Relaxed point defects in Zr2GeN (P63/mmc)

Each is one defect in a periodic cell, named by the atoms that it adds and removes. Nearby atoms may have rearranged, and its site needn't be the most stable one. Unless it was free, the lattice is the bulk crystal's, which may come from another functional.

One interstitial F atom (FGe18N18Zr36), relaxed in r2SCAN with the lattice free:
73
Lattice="4.958 8.5875 0 4.958 -8.5875 0 0 0 -13.5045" pbc="T T T"
N 4.976 -8.553 -13.485
N 3.352 -5.741 -13.485
N 6.6 -5.741 -13.485
N 4.976 -2.842 -13.482
N 3.34 -0.008 -13.482
N 6.612 -0.008 -13.482
N 4.976 2.882 -13.476
N 3.339 5.717 -13.476
N 6.613 5.717 -13.476
Zr 4.976 -4.765 -12.225
Zr 3.327 -1.905 -12.228
Zr 6.625 -1.905 -12.228
Zr 1.675 0.953 -12.225
Zr 4.976 0.951 -12.228
Zr 8.277 0.953 -12.225
Zr 3.319 3.815 -12.238
Zr 6.634 3.815 -12.238
Zr 4.976 6.686 -12.238
Ge 4.976 -6.678 -10.134
Ge 3.31 -3.805 -10.134
Ge 6.642 -3.805 -10.134
Ge 1.673 -0.97 -10.134
Ge 4.976 -0.953 -10.134
Ge 8.279 -0.97 -10.134
Ge 3.339 1.916 -10.134
Ge 6.613 1.916 -10.134
Ge 4.976 4.772 -10.134
Zr 4.976 -4.765 -8.043
Zr 3.327 -1.905 -8.039
Zr 6.625 -1.905 -8.039
Zr 1.675 0.953 -8.043
Zr 4.976 0.951 -8.039
Zr 8.277 0.953 -8.043
Zr 3.319 3.815 -8.029
Zr 6.634 3.815 -8.029
Zr 4.976 6.686 -8.029
N 4.976 -8.553 -6.782
N 3.352 -5.741 -6.782
N 6.6 -5.741 -6.782
N 4.976 -2.842 -6.785
N 3.34 -0.008 -6.785
N 6.612 -0.008 -6.785
N 4.976 2.882 -6.791
N 3.339 5.717 -6.791
N 6.613 5.717 -6.791
Zr 4.976 -6.678 -5.52
Zr 3.315 -3.809 -5.55
Zr 6.637 -3.809 -5.55
Zr 1.672 -0.963 -5.55
Zr 4.976 -0.953 -5.456
Zr 8.28 -0.963 -5.55
Zr 3.333 1.914 -5.55
Zr 6.619 1.914 -5.55
Zr 4.976 4.772 -5.489
F 4.976 -6.678 -3.381
Ge 4.976 -4.129 -3.381
Ge 3.202 -1.977 -3.381
Ge 6.75 -1.977 -3.381
Ge 2.225 0.635 -3.381
Ge 7.727 0.635 -3.381
Ge 4.976 1.095 -3.381
Ge 3.243 3.771 -3.381
Ge 6.709 3.771 -3.381
Ge 4.976 6.774 -3.381
Zr 4.976 -0.953 -1.307
Zr 4.976 4.772 -1.274
Zr 4.976 -6.678 -1.243
Zr 3.315 -3.809 -1.213
Zr 6.637 -3.809 -1.213
Zr 1.672 -0.963 -1.213
Zr 8.28 -0.963 -1.213
Zr 3.333 1.914 -1.213
Zr 6.619 1.914 -1.213
